Relaxed structures: P63/mmc BN(0001) on Pnma ThSe2(001)

6 cells of BN(0001) on 1 of ThSe2(001), with [1-100] along [010]; the film is strained by +2.3% and +1.4% in the plane and +0.5% along its normal. The learned potential PET-MAD placed the film on the substrate, for up to three pairs of terminations. DFT then relaxed up to 6 Å on each side of the interface, with the rest of the substrate held and the rest of the film rigid, and the same atoms of each slab alone.

The interface (36 B, 36 N, 20 Se and 10 Th atoms), relaxed in r2SCAN+rVV10:
102
Lattice="4.4324 0 0 0 7.6107 0 0 0 56" pbc="T T F"
Se 3.327 3.442 7.402
Th 1.108 1.973 8.446
Se 1.112 6.498 8.417
Se 3.326 1.009 10.039
Th 3.33 5.761 10.276
Se 1.113 3.664 10.809
Se 1.106 7.392 12.374
Th 3.324 1.916 12.766
Se 3.324 4.873 13.228
Se 1.108 2.737 14.506
Th 1.108 5.694 14.968
Se 3.324 0.219 15.359
Se 3.324 4.024 16.917
Th 1.108 1.889 17.308
Se 1.108 6.543 17.771
Se 3.324 1.068 19.048
Th 3.324 5.722 19.511
Se 1.108 3.587 19.902
Se 1.108 7.392 21.46
Th 3.324 1.916 21.851
Se 3.324 4.873 22.313
Se 1.108 2.737 23.591
Th 1.108 5.694 24.053
Se 3.323 0.227 24.444
Se 3.32 4.008 25.919
Th 1.104 1.91 26.526
Se 1.103 6.642 26.776
Th 3.318 5.668 28.307
Se 3.319 1.042 28.368
Se 1.101 3.91 28.912
N 3.252 5.822 31.833
B 0.292 0.757 31.919
N 3.251 0.75 31.947
B 2.507 2.019 31.95
B 0.304 5.82 31.928
N 1.036 7.093 31.885
B 2.511 7.103 31.893
N 1.034 2.019 31.959
B 0.294 3.286 31.976
N 3.25 3.287 31.971
B 2.505 4.546 31.953
N 1.035 4.559 32.035
N 0.273 0.759 35.204
B 3.23 0.76 35.204
B 1.014 2.027 35.207
N 2.489 2.027 35.208
N 0.273 3.294 35.211
B 3.23 3.295 35.209
B 1.014 4.562 35.205
N 2.489 4.564 35.208
N 0.273 5.832 35.203
B 3.229 5.832 35.209
B 1.013 7.101 35.204
N 2.489 7.101 35.201
B 0.278 0.761 38.472
N 3.234 0.761 38.472
N 1.018 2.029 38.472
B 2.494 2.03 38.472
B 0.278 3.298 38.472
N 3.234 3.298 38.472
N 1.018 4.566 38.472
B 2.494 4.566 38.472
B 0.278 5.835 38.472
N 3.234 5.835 38.472
N 1.018 7.103 38.472
B 2.494 7.103 38.472
N 0.276 0.762 41.726
B 3.233 0.762 41.725
B 1.016 2.03 41.725
N 2.492 2.03 41.726
N 0.276 3.299 41.726
B 3.233 3.299 41.725
B 1.016 4.567 41.725
N 2.492 4.567 41.726
N 0.276 5.835 41.726
B 3.233 5.835 41.725
B 1.016 7.104 41.725
N 2.492 7.104 41.726
B 0.283 0.751 45.117
N 3.24 0.75 45.117
N 1.024 2.019 45.117
B 2.499 2.019 45.117
B 0.283 3.288 45.117
N 3.24 3.287 45.117
N 1.024 4.556 45.117
B 2.499 4.556 45.117
B 0.283 5.825 45.117
N 3.24 5.824 45.117
N 1.024 7.093 45.117
B 2.499 7.093 45.117
N 0.285 0.757 48.483
B 3.242 0.757 48.481
B 1.026 2.026 48.481
N 2.501 2.026 48.483
N 0.285 3.294 48.483
B 3.242 3.294 48.481
B 1.026 4.562 48.481
N 2.501 4.562 48.483
N 0.285 5.831 48.483
B 3.242 5.831 48.481
B 1.026 7.099 48.481
N 2.501 7.099 48.483

The strained slab of P63/mmc BN(0001) alone (36 B and 36 N atoms), relaxed in r2SCAN+rVV10:
72
Lattice="4.4324 0 0 0 7.6107 0 0 0 30.24" pbc="T T F"
B 0.285 0.759 6.737
N 3.241 0.759 6.736
N 1.025 2.028 6.736
B 2.502 2.028 6.737
B 0.285 3.296 6.738
N 3.241 3.296 6.736
N 1.025 4.565 6.736
B 2.502 4.564 6.737
B 0.285 5.833 6.737
N 3.242 5.833 6.736
N 1.025 7.101 6.736
B 2.502 7.101 6.738
N 0.268 0.765 10.099
B 3.225 0.765 10.099
B 1.008 2.033 10.099
N 2.484 2.033 10.099
N 0.268 3.302 10.099
B 3.225 3.302 10.1
B 1.009 4.57 10.099
N 2.484 4.57 10.099
N 0.268 5.839 10.099
B 3.225 5.839 10.099
B 1.009 7.107 10.099
N 2.484 7.107 10.099
B 0.268 0.768 13.494
N 3.224 0.768 13.494
N 1.008 2.036 13.494
B 2.484 2.036 13.494
B 0.268 3.305 13.494
N 3.224 3.305 13.494
N 1.008 4.573 13.494
B 2.484 4.573 13.494
B 0.268 5.841 13.494
N 3.224 5.841 13.494
N 1.008 7.11 13.494
B 2.484 7.11 13.494
N 0.266 0.768 16.747
B 3.223 0.768 16.747
B 1.007 2.037 16.747
N 2.482 2.037 16.747
N 0.266 3.305 16.747
B 3.223 3.305 16.747
B 1.007 4.574 16.747
N 2.482 4.574 16.747
N 0.266 5.842 16.747
B 3.223 5.842 16.747
B 1.007 7.111 16.747
N 2.482 7.111 16.747
B 0.273 0.758 20.138
N 3.23 0.757 20.138
N 1.014 2.026 20.138
B 2.489 2.026 20.138
B 0.273 3.295 20.138
N 3.23 3.294 20.138
N 1.014 4.562 20.138
B 2.489 4.563 20.138
B 0.273 5.831 20.138
N 3.23 5.831 20.138
N 1.014 7.099 20.138
B 2.489 7.1 20.138
N 0.275 0.764 23.504
B 3.232 0.764 23.502
B 1.016 2.032 23.502
N 2.491 2.032 23.504
N 0.275 3.301 23.504
B 3.232 3.301 23.502
B 1.016 4.569 23.502
N 2.491 4.569 23.504
N 0.275 5.838 23.504
B 3.232 5.838 23.502
B 1.016 7.106 23.502
N 2.491 7.106 23.504
